Relaxed structures: Pmn21 Cu2ZnSiS4(110) on R-3m Bi2Te3(0001)

2 cells of Cu2ZnSiS4(110) on 7 of Bi2Te3(0001), with [1-11] along [41-50]; the film is strained by +3.9% and −4.7% in the plane and +0.0% along its normal. The learned potential PET-MAD placed the film on the substrate, for up to three pairs of terminations. DFT then relaxed up to 6 Å on each side of the interface, with the rest of the substrate held and the rest of the film rigid, and the same atoms of each slab alone.

The interface (42 Bi, 32 Cu, 64 S, 16 Si, 63 Te and 16 Zn atoms), relaxed in r2SCAN+rVV10:
233
Lattice="-2.1966 11.4138 0 -8.7864 -7.6092 0 0 0 64" pbc="T T F"
Te -8.779 -7.604 7.315
Te -6.583 -3.8 7.315
Te -8.779 0.005 7.315
Te -4.386 0.005 7.315
Te -6.583 3.81 7.315
Te -2.189 3.81 7.315
Te -4.386 7.614 7.315
Bi -8.78 -2.531 9.022
Bi -4.386 -2.531 9.022
Bi -6.583 1.273 9.022
Bi -2.19 1.273 9.022
Bi -8.78 5.078 9.022
Bi -4.386 5.078 9.022
Bi -2.19 8.882 9.022
Te -8.783 -5.069 11.086
Te -6.586 -1.264 11.086
Te -2.193 -1.264 11.086
Te -8.783 2.54 11.086
Te -4.39 2.54 11.086
Te -6.586 6.345 11.086
Te -2.193 6.345 11.086
Bi -6.59 -3.805 13.123
Bi -8.786 0 13.123
Bi -4.393 0 13.123
Bi 0 0 13.123
Bi -6.59 3.805 13.123
Bi -2.197 3.805 13.123
Bi -4.393 7.609 13.123
Te -8.786 -2.536 14.842
Te -4.393 -2.536 14.842
Te -6.59 1.268 14.842
Te -2.197 1.268 14.842
Te -8.786 5.073 14.842
Te -4.393 5.073 14.842
Te -2.197 8.877 14.842
Te -8.786 -5.073 17.854
Te -6.59 -1.268 17.854
Te -2.197 -1.268 17.854
Te -8.786 2.536 17.854
Te -4.393 2.536 17.854
Te -6.59 6.341 17.854
Te -2.197 6.341 17.854
Bi -6.59 -3.805 19.573
Bi -8.786 0 19.573
Bi -4.393 0 19.573
Bi 0 0 19.573
Bi -6.59 3.805 19.573
Bi -2.197 3.805 19.573
Bi -4.393 7.609 19.573
Te -8.786 -2.536 21.612
Te -4.393 -2.536 21.612
Te -6.59 1.268 21.612
Te -2.197 1.268 21.612
Te -8.786 5.073 21.612
Te -4.393 5.073 21.612
Te -2.197 8.877 21.612
Bi -8.786 -5.073 23.65
Bi -6.59 -1.268 23.65
Bi -2.197 -1.268 23.65
Bi -8.786 2.536 23.65
Bi -4.393 2.536 23.65
Bi -6.59 6.341 23.65
Bi -2.197 6.341 23.65
Te -6.59 -3.805 25.369
Te -8.786 0 25.369
Te -4.393 0 25.369
Te 0 0 25.369
Te -6.59 3.805 25.369
Te -2.197 3.805 25.369
Te -4.393 7.609 25.369
Te -8.786 -2.536 28.381
Te -4.393 -2.536 28.381
Te -6.59 1.268 28.381
Te -2.197 1.268 28.381
Te -8.786 5.073 28.381
Te -4.393 5.073 28.381
Te -2.197 8.877 28.381
Bi -8.786 -5.073 30.1
Bi -6.59 -1.268 30.1
Bi -2.197 -1.268 30.1
Bi -8.786 2.536 30.1
Bi -4.393 2.536 30.1
Bi -6.59 6.341 30.1
Bi -2.197 6.341 30.1
Te -6.581 -3.758 32.135
Te -8.785 -0.031 32.106
Te -4.355 -0.017 32.119
Te -6.586 3.855 32.099
Te -2.235 3.759 32.18
Te -4.388 7.601 32.165
Te -2.226 11.375 32.155
Bi -6.563 1.34 34.061
Bi -8.809 5.091 34.141
Bi -8.847 -2.57 34.209
Bi -4.378 -2.588 34.156
Bi -2.185 1.321 34.232
Bi -2.122 8.852 34.224
Bi -4.429 5.055 34.258
Te -6.651 -1.19 35.734
Te -8.688 2.604 35.813
Te -2.103 -1.341 35.912
Te -4.44 2.513 35.921
Te -6.682 6.321 35.898
Te -8.775 -5.088 35.952
Te -2.2 6.267 35.993
S -4.53 -0.7 38.376
S -10.119 1.115 38.395
Zn -3.552 9.219 38.561
S -8.167 -2.281 38.742
S -4.869 7.343 38.722
Zn -6.756 -0.504 38.775
Cu -10.003 -1.044 38.886
Cu -4.432 -2.777 39.15
S -8.906 4.244 39.375
S -3.403 2.388 39.468
S -7.039 1.521 39.773
S -1.508 -0.35 39.895
Si -9.075 2.212 39.9
Cu -8.675 -6.446 39.969
Si -3.532 0.354 39.954
Cu -5.431 3.025 39.974
S -2.451 5.833 40.621
S -5.759 -3.703 40.666
Si -7.748 -2.952 40.725
Si -4.436 6.593 40.673
S -5.767 4.936 41.047
S -9.062 -4.6 41.105
Cu -2.449 3.607 41.121
Cu -7.98 5.444 41.065
Cu -6.527 0.489 41.746
Cu -3.216 9.968 41.823
S -4.373 -0.157 41.873
S -9.841 1.742 41.86
Zn -4.536 -2.501 42.245
S -7.857 -1.368 42.161
Zn -10.041 -0.596 42.229
S -4.558 8.131 42.164
Zn -8.676 -5.563 43.215
S -3.199 3.282 43.232
Zn -5.393 3.978 43.174
S -8.676 5.179 43.221
S -1.211 0.129 43.514
Cu -3.272 1.017 43.508
S -6.691 2.033 43.501
Cu -8.754 2.914 43.509
Cu -7.456 -2.17 44.261
Cu -4.162 7.341 44.261
S -5.376 -3.003 44.392
S -2.082 6.508 44.392
S -8.892 -3.866 44.742
Si -2.128 4.38 44.723
S -5.597 5.645 44.742
Si -7.619 6.283 44.723
S -4.312 0.481 45.446
S -9.804 2.384 45.446
Si -0.802 -0.667 45.462
Si -6.293 1.236 45.462
S -7.574 -0.464 45.796
S -4.279 9.048 45.796
Cu -4.232 -1.739 45.931
Cu -9.723 0.163 45.931
Cu -8.405 -4.926 46.684
S -2.948 3.979 46.662
Cu -5.11 4.586 46.684
S -8.44 5.882 46.662
S -0.949 0.845 46.966
Zn -3.108 1.638 47.038
S -6.441 2.747 46.966
Zn -8.6 3.54 47.038
Zn -7.226 -1.389 47.949
Zn -3.931 8.123 47.949
S -5.04 -2.107 48.023
S -1.745 7.405 48.023
Cu -5.137 -4.375 48.305
S -8.553 -3.322 48.322
Cu -1.842 5.137 48.305
S -5.258 6.189 48.322
Cu -0.533 0.06 49.06
Cu -6.025 1.962 49.06
S -3.945 1.129 49.191
S -9.436 3.032 49.191
S -1.969 -1.636 49.542
Si -3.991 -0.999 49.523
S -7.46 0.266 49.542
Si -9.483 0.904 49.523
S -6.176 -4.898 50.245
S -2.881 4.614 50.245
Si -8.156 -4.143 50.262
Si -4.862 5.368 50.262
S -0.651 1.766 50.596
S -6.143 3.669 50.596
Cu -2.8 2.393 50.73
Cu -8.292 4.295 50.73
S -4.811 -1.4 51.462
Cu -6.973 -0.793 51.484
S -10.303 0.503 51.462
Cu -3.678 8.718 51.484
Zn -4.975 -3.714 51.794
S -8.315 -2.613 51.751
Zn -1.681 5.798 51.794
S -5.02 6.899 51.751
Zn -0.33 0.816 52.747
Zn -5.821 2.718 52.747
S -3.63 1.968 52.793
S -9.122 3.871 52.793
S -1.614 -1.135 53.171
Cu -3.711 -0.29 53.227
S -7.106 0.767 53.171
Cu -9.203 1.613 53.227
S -5.937 -4.261 53.876
Cu -7.976 -3.218 53.912
S -2.642 5.251 53.876
Cu -4.681 6.294 53.912
S -0.549 2.554 54.285
Si -2.588 3.143 54.265
S -6.04 4.456 54.285
Si -8.08 5.046 54.265
Cu -4.394 -3.124 54.929
Cu -9.886 -1.222 54.929
Si -6.761 -0.128 55.132
Si -3.466 9.383 55.132
S -4.768 -0.912 55.151
S -10.259 0.99 55.151
Cu -8.882 -6.653 55.737
S -7.916 -1.799 55.651
Cu -5.587 2.858 55.737
S -4.621 7.713 55.651
Zn -3.222 0.534 55.972
Zn -8.714 2.436 55.972
S -3.391 2.78 56.202
S -8.883 4.682 56.202
S -1.387 -0.567 56.697
S -6.878 1.336 56.697

The strained slab of Pmn21 Cu2ZnSiS4(110) alone (32 Cu, 64 S, 16 Si and 16 Zn atoms), relaxed in r2SCAN+rVV10:
128
Lattice="-2.1966 11.4138 0 -8.7864 -7.6092 0 0 0 32" pbc="T T F"
S -4.517 -0.736 6.792
S -10.009 1.166 6.792
S -8.142 -2.142 7.263
S -4.847 7.37 7.263
Zn -6.636 -0.471 7.524
Zn -3.341 9.04 7.524
Cu -4.418 -2.758 7.708
Cu -9.91 -0.855 7.708
S -3.389 2.371 7.878
S -8.881 4.273 7.878
S -1.477 -0.293 8.343
S -6.968 1.61 8.344
Si -3.527 0.336 8.364
Si -9.019 2.238 8.364
Cu -8.623 -6.414 8.545
Cu -5.329 3.097 8.545
S -5.764 -3.698 9.187
Si -7.742 -2.916 9.208
S -2.469 5.813 9.188
Si -4.447 6.596 9.208
S -9.078 -4.547 9.601
Cu -2.517 3.547 9.595
S -5.783 4.964 9.601
Cu -8.008 5.449 9.595
S -4.344 -0.151 10.321
Cu -6.507 0.465 10.264
S -9.836 1.751 10.321
Cu -3.212 9.977 10.264
Zn -4.534 -2.483 10.746
S -7.844 -1.358 10.689
Zn -10.026 -0.581 10.746
S -4.55 8.153 10.689
Zn -8.676 -5.55 11.696
S -3.19 3.267 11.744
Zn -5.382 3.962 11.696
S -8.681 5.169 11.744
S -1.196 0.121 12.01
Cu -3.267 0.991 11.995
S -6.688 2.024 12.01
Cu -8.759 2.894 11.996
Cu -7.446 -2.174 12.767
Cu -4.151 7.338 12.767
S -5.365 -3.007 12.897
S -2.071 6.505 12.897
S -8.881 -3.87 13.248
Si -2.117 4.377 13.229
S -5.586 5.642 13.248
Si -7.609 6.279 13.229
Si -0.791 -0.67 13.968
S -4.302 0.478 13.951
Si -6.282 1.232 13.968
S -9.793 2.38 13.951
S -7.563 -0.467 14.302
S -4.268 9.044 14.302
Cu -4.221 -1.743 14.436
Cu -9.713 0.159 14.436
Cu -8.394 -4.929 15.19
S -2.937 3.976 15.168
Cu -5.099 4.582 15.19
S -8.429 5.878 15.168
S -0.938 0.841 15.472
Zn -3.097 1.634 15.543
S -6.43 2.744 15.472
Zn -8.589 3.537 15.543
S -5.029 -2.11 16.529
Zn -7.215 -1.392 16.455
S -1.734 7.401 16.529
Zn -3.92 8.119 16.455
Cu -5.126 -4.378 16.811
S -8.542 -3.326 16.828
Cu -1.832 5.133 16.811
S -5.247 6.186 16.828
Cu -0.523 0.056 17.566
Cu -6.014 1.959 17.566
S -3.934 1.126 17.697
S -9.426 3.028 17.697
S -1.958 -1.639 18.048
Si -3.98 -1.002 18.029
S -7.449 0.263 18.048
Si -9.472 0.9 18.029
S -6.165 -4.901 18.751
Si -8.146 -4.147 18.768
S -2.87 4.61 18.751
Si -4.851 5.365 18.768
S -0.64 1.763 19.102
S -6.132 3.665 19.102
Cu -2.789 2.39 19.236
Cu -8.281 4.292 19.236
S -4.801 -1.403 19.968
Cu -6.962 -0.797 19.99
S -10.292 0.499 19.968
Cu -3.668 8.715 19.99
Zn -4.965 -3.717 20.3
S -8.304 -2.616 20.256
Zn -1.67 5.794 20.3
S -5.01 6.895 20.256
Zn -0.319 0.813 21.253
S -3.62 1.965 21.299
Zn -5.81 2.715 21.253
S -9.111 3.867 21.299
S -1.604 -1.139 21.677
Cu -3.701 -0.293 21.733
S -7.095 0.763 21.677
Cu -9.192 1.609 21.733
S -5.926 -4.264 22.382
Cu -7.965 -3.221 22.418
S -2.631 5.247 22.382
Cu -4.67 6.29 22.418
S -0.538 2.551 22.79
Si -2.578 3.14 22.771
S -6.029 4.453 22.79
Si -8.069 5.042 22.771
Cu -4.383 -3.128 23.434
Cu -9.875 -1.225 23.434
Si -6.75 -0.132 23.638
Si -3.455 9.38 23.638
S -4.757 -0.915 23.657
S -10.248 0.987 23.657
Cu -8.871 -6.657 24.243
S -7.905 -1.802 24.156
Cu -5.577 2.855 24.243
S -4.611 7.709 24.156
Zn -3.212 0.531 24.477
Zn -8.703 2.433 24.477
S -3.38 2.777 24.708
S -8.872 4.679 24.708
S -1.376 -0.57 25.202
S -6.868 1.332 25.202
